Relaxed point defects in CuGaSiTe4 (I-4)

Each is one defect in a periodic cell, named by the atoms that it adds and removes. Nearby atoms may have rearranged, and its site needn't be the most stable one. Unless it was free, the lattice is the bulk crystal's, which may come from another functional.

Sb in place of one Te atom (Cu8Ga8SbSi8Te31, charge +1), relaxed in r2SCAN:
56
Lattice="-12.0885 0 0 0 -12.0885 0 -6.0442 -6.0442 11.3271" pbc="T T T"
Cu -6.023 -12.087 0.018
Ga -9.054 -8.98 0.009
Cu -6.064 -6.019 0.017
Ga -9.039 -3.024 0.019
Ga -3.072 -3.029 0.016
Sb -11.08 -10.282 1.172
Te -0.963 -7.999 1.202
Te -7.549 -7.471 1.54
Te -10.558 -4.575 1.544
Te -4.552 -4.591 1.537
Te -7.529 -1.46 1.513
Te -1.559 -1.476 1.528
Te -4.532 -10.655 1.574
Si -6.051 -9.051 2.848
Si -12.104 -3.019 2.833
Si -6.047 -3.02 2.855
Si -11.977 -9.142 3.266
Te -10.526 -13.549 4.095
Te -7.645 -10.56 4.128
Te -4.453 -7.543 4.128
Te -13.673 -4.561 4.116
Te -4.497 -13.602 4.195
Te -7.604 -4.507 4.201
Te -13.691 -10.58 4.342
Te -10.477 -7.487 4.34
Cu -9.105 -15.07 5.643
Cu -15.096 -3.044 5.648
Ga -12.045 -12.137 5.72
Ga -6.082 -12.081 5.66
Cu -9.021 -9.099 5.724
Cu -3.081 -9.002 5.729
Ga -12.152 -5.977 5.732
Ga -6.013 -6.027 5.666
Te -13.58 -13.684 7.176
Te -7.563 -13.666 7.174
Te -10.547 -10.551 7.205
Te -4.567 -10.505 7.174
Te -13.636 -7.568 7.218
Te -7.51 -7.624 7.18
Te -4.528 -4.452 7.187
Te -10.597 -4.441 7.181
Si -15.047 -12.026 8.423
Si -9.136 -6.113 8.415
Si -9.041 -12.111 8.522
Si -15.129 -6.003 8.545
Te -7.581 -16.713 9.716
Te -16.582 -13.517 9.731
Te -13.518 -10.546 9.812
Te -10.672 -7.573 9.813
Te -13.56 -16.612 9.892
Te -10.61 -13.57 9.89
Te -7.52 -10.597 9.883
Te -16.664 -7.549 9.861
Cu -6.184 -6.138 11.25
Ga -9.129 -15.246 11.272
Cu -17.998 -12.017 11.256

Sb in place of one Te atom (Cu8Ga8SbSi8Te31, atomic moments summing to 0.5 μB), relaxed in r2SCAN:
56
Lattice="-12.0885 0 0 0 -12.0885 0 -6.0442 -6.0442 11.3271" pbc="T T T"
Ga -9.097 -9.119 0.046
Ga -3.015 -9.049 0.024
Cu -0.005 -6.053 -0.001
Ga -9.053 -3.03 0
Sb -10.595 -10.741 1.474
Te -4.551 -10.618 1.506
Te -7.547 -7.488 1.467
Te -1.474 -7.522 1.52
Te -10.581 -4.582 1.505
Te -4.539 -4.593 1.515
Te -7.539 -1.457 1.492
Te -1.53 -1.478 1.53
Si -12.052 -9.109 2.844
Si -6.063 -9.039 2.804
Si -12.08 -3.022 2.837
Si -6.049 -3.025 2.83
Te -7.643 -10.532 4.133
Te -10.541 -13.594 4.182
Te -4.5 -13.595 4.154
Te -13.668 -10.551 4.186
Te -4.5 -7.558 4.158
Te -10.521 -7.545 4.161
Te -13.633 -4.509 4.183
Te -7.619 -4.516 4.157
Ga -6.073 -12.076 5.64
Cu -9.061 -15.103 5.668
Cu -3.03 -15.093 5.656
Ga -12.114 -12.067 5.673
Cu -9.069 -9.038 5.67
Cu -3.042 -9.049 5.668
Ga -12.07 -6.048 5.671
Ga -6.05 -6.029 5.655
Te -13.612 -13.644 7.175
Te -7.553 -13.642 7.17
Te -10.567 -10.516 7.166
Te -4.542 -10.524 7.159
Te -13.603 -7.602 7.165
Te -7.538 -7.606 7.177
Te -10.546 -4.486 7.18
Te -4.525 -4.477 7.161
Si -15.129 -12.09 8.497
Si -9.064 -12.081 8.488
Si -15.085 -6.021 8.487
Si -9.038 -6.045 8.508
Te -13.534 -16.597 9.799
Te -16.663 -13.592 9.84
Te -10.611 -13.587 9.822
Te -13.551 -10.581 9.81
Te -7.503 -10.585 9.83
Te -16.637 -7.563 9.797
Te -10.613 -7.533 9.832
Te -7.478 -16.615 9.86
Cu -12.096 -18.115 11.305
Cu -12.073 -12.076 11.307
Ga -9.073 -9.079 11.324
Cu -6.074 -6.15 11.293

Sb in place of one Te atom (Cu16Ga16SbSi16Te63, charge -1), relaxed in r2SCAN:
112
Lattice="0 -12.0885 -11.3271 -12.0885 0 -11.3271 12.0885 0 -11.3271" pbc="T T T"
Te -1.561 -10.552 -29.817
Ga -0.025 -12.077 -28.335
Te -4.53 -10.524 -26.806
Te 1.517 -10.529 -26.829
Te -1.518 -7.594 -26.83
Si -9.046 -12.081 -25.479
Si 3.017 -12.086 -25.501
Te -7.507 -10.561 -24.174
Te -1.466 -10.588 -24.164
Te 4.579 -10.594 -24.16
Te -4.575 -7.534 -24.156
Te 1.47 -7.545 -24.162
Te -1.471 -4.543 -24.151
Cu -6.06 -12.073 -22.667
Ga -3.03 -9.074 -22.658
Ga 3.031 -9.062 -22.66
Cu 0.004 -6.045 -22.662
Ga -9.139 -9.167 -22.566
Ga -3.02 -3.027 -22.634
Te 1.502 -10.619 -21.161
Te 7.555 -10.614 -21.17
Te -7.549 -7.51 -21.181
Te -1.508 -7.506 -21.158
Te 1.503 -4.573 -21.159
Te -1.501 -1.466 -21.157
Sb -10.515 -10.788 -21.087
Te -4.545 -10.622 -21.148
Te 4.538 -7.499 -21.146
Te -4.548 -4.587 -21.149
Si -12.028 -9.143 -19.889
Si -0.001 -9.063 -19.827
Si 6.054 -9.065 -19.833
Si -6.059 -9.042 -19.843
Si -0.014 -3.03 -19.822
Te -7.612 -10.559 -18.512
Te -1.549 -10.565 -18.484
Te 4.504 -10.559 -18.483
Te -10.541 -7.574 -18.512
Te -4.481 -7.573 -18.49
Te 1.553 -7.568 -18.486
Te 7.604 -7.565 -18.491
Te -7.598 -4.53 -18.495
Te -1.562 -4.544 -18.484
Te 4.487 -4.515 -18.498
Te -4.474 -1.523 -18.5
Te 1.536 -1.543 -18.476
Ga -6.049 -12.055 -17.003
Ga 0.015 -12.085 -16.981
Cu -9.067 -9.055 -17.008
Cu -3.017 -9.065 -16.987
Cu 3.022 -9.068 -16.988
Cu 9.064 -9.068 -16.991
Ga -12.059 -6.061 -17.015
Ga -6.035 -6.049 -16.995
Ga 0.001 -6.049 -16.97
Ga 6.039 -6.044 -16.997
Cu -3.018 -3.026 -16.991
Cu 3.023 -3.025 -16.99
Ga -6.029 -0.007 -16.988
Te -4.53 -10.516 -15.48
Te 1.518 -10.522 -15.473
Te -7.56 -7.6 -15.491
Te -1.507 -7.62 -15.471
Te 4.524 -7.594 -15.489
Te -10.575 -4.484 -15.485
Te -4.526 -4.486 -15.482
Te 1.516 -4.476 -15.482
Te 7.562 -4.481 -15.493
Te -7.563 -1.56 -15.502
Te -1.517 -1.558 -15.483
Te 4.53 -1.546 -15.502
Si -3.017 -6.052 -14.162
Si -9.06 -6.038 -14.165
Si 9.073 -6.043 -14.17
Si -3.028 -0.003 -14.162
Si -3.015 -12.062 -14.147
Si 3.006 -6.05 -14.15
Te -10.624 -1.512 -12.864
Te -1.428 -10.612 -12.797
Te -4.559 -7.561 -12.827
Te 1.498 -7.556 -12.809
Te -1.454 -4.557 -12.836
Te -7.502 -4.549 -12.818
Te 4.582 -4.54 -12.842
Te -4.579 -1.499 -12.816
Te 1.471 -1.5 -12.825
Te 7.523 -1.501 -12.825
Ga -2.966 -9.051 -11.316
Cu -6.03 -6.056 -11.333
Cu -0.004 -6.076 -11.329
Cu 6.042 -6.04 -11.338
Ga -9.073 -3.003 -11.341
Ga -3.011 -3.034 -11.341
Ga 3.028 -3.032 -11.328
Cu -12.041 -0.005 -11.304
Cu -0.004 -0.001 -11.335
Cu 6.048 -0.002 -11.333
Te -1.506 -7.501 -9.786
Te -4.534 -4.582 -9.827
Te 1.497 -4.588 -9.836
Te -1.51 -1.461 -9.825
Te 4.539 -1.46 -9.822
Te -7.573 -1.434 -9.821
Si -6.052 -3.01 -8.517
Si 0.003 -3.023 -8.506
Si 6.046 -3.023 -8.496
Te -1.546 -4.516 -7.159
Te -4.499 -1.516 -7.168
Te 1.558 -1.525 -7.167
Cu -3.024 -3.015 -5.674
Cu 3.022 -3.031 -5.672
Te -1.53 -1.543 -4.166
